Relaxed point defects in DyPd5Ga (P4/mmm)

Each is one defect in a periodic cell, named by the atoms that it adds and removes. Nearby atoms may have rearranged, and its site needn't be the most stable one. Unless it was free, the lattice is the bulk crystal's, which may come from another functional.

One Dy vacancy (Dy7Ga8Pd40), relaxed in r2SCAN:
55
Lattice="0 -8.1532 7.0549 -8.1532 0 7.0549 -16.3064 -16.3064 14.1097" pbc="T T T"
Ga -2.015 -2.015 3.461
Pd -2.036 -4.053 4.995
Pd -4.053 -2.036 4.995
Dy -8.153 -8.153 7.055
Dy -4.086 -8.153 7.055
Pd -6.127 -6.127 7.055
Pd -2.041 -6.112 7.055
Dy -8.153 -4.086 7.055
Dy -4.077 -4.077 7.055
Pd -6.112 -2.041 7.055
Pd -8.153 -10.184 9.143
Pd -4.1 -10.189 9.115
Pd -10.184 -8.153 9.143
Pd -6.123 -8.153 9.143
Pd -8.153 -6.123 9.143
Pd -10.189 -4.1 9.115
Ga -10.169 -10.169 10.649
Ga -6.138 -10.169 10.649
Ga -10.169 -6.138 10.649
Pd -10.189 -12.253 12.05
Pd -6.117 -12.253 12.05
Pd -12.253 -10.189 12.05
Pd -12.253 -6.117 12.05
Pd -8.153 -10.112 12.174
Pd -10.112 -8.153 12.174
Pd -6.194 -8.153 12.174
Pd -8.153 -6.194 12.174
Dy -12.22 -16.306 14.11
Pd -14.265 -14.265 14.11
Pd -10.179 -14.28 14.11
Dy -16.306 -12.22 14.11
Dy -12.23 -12.23 14.11
Pd -14.28 -10.179 14.11
Pd -10.194 -10.194 14.11
Pd -16.306 -18.265 16.045
Pd -18.265 -16.306 16.045
Pd -14.348 -16.306 16.045
Pd -16.306 -14.348 16.045
Pd -12.206 -18.342 16.17
Pd -12.206 -14.271 16.17
Pd -18.342 -12.206 16.17
Pd -14.271 -12.206 16.17
Ga -14.291 -18.322 17.571
Ga -18.322 -14.291 17.571
Ga -14.291 -14.291 17.571
Pd -14.271 -20.36 19.104
Pd -16.306 -18.337 19.076
Pd -18.337 -16.306 19.076
Pd -14.276 -16.306 19.076
Pd -20.36 -14.271 19.104
Pd -16.306 -14.276 19.076
Pd -18.332 -18.332 21.165
Pd -20.406 -22.424 23.225
Pd -22.424 -20.406 23.225
Ga -22.444 -22.444 24.758

One Pd vacancy (Dy8Ga8Pd39), relaxed in r2SCAN:
55
Lattice="0 -8.1532 7.0549 -8.1532 0 7.0549 -16.3064 -16.3064 14.1097" pbc="T T T"
Pd -2.034 -4.092 5.025
Pd -4.077 -2.038 4.998
Pd -6.131 -6.115 7.04
Dy -4.103 -4.075 7.036
Pd -6.122 -2.028 7.052
Pd -8.153 -10.21 9.116
Pd -4.077 -10.192 9.098
Pd -10.185 -8.152 9.108
Pd -6.121 -8.152 9.108
Pd -8.153 -6.115 9.113
Pd -10.185 -4.078 9.108
Ga -10.187 -10.176 10.593
Ga -6.12 -10.176 10.593
Ga -10.19 -6.115 10.59
Pd -10.162 -12.242 12.025
Pd -6.145 -12.242 12.025
Pd -12.266 -6.115 12.028
Pd -12.23 -10.192 12.053
Pd -8.153 -10.151 12.082
Pd -10.187 -8.138 12.08
Pd -6.119 -8.138 12.08
Pd -8.153 -6.115 12.099
Pd -14.248 -14.268 14.135
Pd -10.176 -14.268 14.095
Dy -12.204 -12.228 14.091
Dy -8.153 -12.218 14.107
Pd -14.275 -10.202 14.107
Pd -10.185 -10.181 14.107
Dy -12.256 -8.155 14.091
Dy -16.306 -16.262 14.175
Dy -16.306 -12.274 14.175
Pd -16.306 -18.327 16.171
Pd -12.23 -18.345 16.153
Pd -18.371 -16.313 16.153
Pd -14.242 -16.313 16.153
Pd -12.23 -14.268 16.15
Pd -18.371 -12.223 16.153
Pd -14.242 -12.223 16.153
Ga -18.276 -14.268 17.549
Ga -14.336 -14.268 17.549
Ga -18.34 -18.36 17.648
Ga -14.273 -18.36 17.648
Pd -14.272 -20.398 19.135
Pd -16.306 -18.386 19.137
Pd -18.315 -16.295 19.08
Pd -14.298 -16.295 19.08
Pd -20.347 -14.268 19.083
Pd -16.306 -14.268 19.071
Dy -20.357 -16.308 21.146
Pd -18.365 -22.421 21.19
Pd -18.338 -18.355 21.161
Dy -16.306 -16.318 21.162
Pd -20.383 -22.421 23.205
Pd -22.428 -20.384 23.217
Ga -22.423 -22.421 24.699

One Ga vacancy (Dy8Ga7Pd40), relaxed in r2SCAN:
55
Lattice="0 -8.1532 7.0549 -8.1532 0 7.0549 -16.3064 -16.3064 14.1097" pbc="T T T"
Ga -2.038 -2.038 3.527
Pd -2.033 -4.077 5.007
Pd -4.077 -2.033 5.007
Pd -6.115 -6.115 7.043
Dy -4.09 -4.09 7.034
Pd -2.038 -6.115 7.055
Pd -6.115 -2.038 7.055
Pd -8.153 -10.186 9.103
Pd -4.077 -10.186 9.103
Pd -10.186 -8.153 9.103
Pd -6.115 -8.155 9.108
Pd -8.155 -6.115 9.108
Pd -10.186 -4.077 9.103
Ga -10.192 -10.192 10.582
Ga -6.115 -10.209 10.582
Ga -10.209 -6.115 10.582
Ga -6.115 -6.115 10.582
Pd -6.115 -12.287 12.019
Pd -12.287 -6.115 12.019
Pd -10.197 -12.23 12.062
Pd -12.23 -10.197 12.062
Pd -8.153 -10.186 12.062
Pd -10.186 -8.153 12.062
Pd -6.115 -8.155 12.057
Pd -8.155 -6.115 12.057
Dy -16.294 -16.294 14.13
Dy -12.243 -16.294 14.13
Pd -14.268 -14.268 14.121
Pd -10.192 -14.268 14.11
Dy -16.294 -12.243 14.13
Dy -12.243 -12.243 14.13
Dy -8.14 -12.243 14.089
Pd -14.268 -10.192 14.11
Pd -10.192 -10.192 14.11
Dy -12.243 -8.14 14.089
Pd -16.306 -18.35 16.158
Pd -12.23 -18.35 16.158
Pd -18.35 -16.306 16.158
Pd -14.268 -16.249 16.201
Pd -16.249 -14.268 16.201
Pd -12.287 -14.268 16.201
Pd -14.268 -12.287 16.201
Pd -18.35 -12.23 16.158
Ga -14.268 -18.327 17.637
Ga -18.327 -14.268 17.637
Pd -14.268 -20.381 19.112
Pd -16.306 -18.35 19.117
Pd -18.35 -16.306 19.117
Pd -14.268 -16.249 19.073
Pd -20.381 -14.268 19.112
Pd -16.249 -14.268 19.073
Dy -16.294 -16.294 21.144
Pd -18.345 -18.345 21.165
Pd -20.381 -22.421 23.218
Pd -22.421 -20.381 23.218
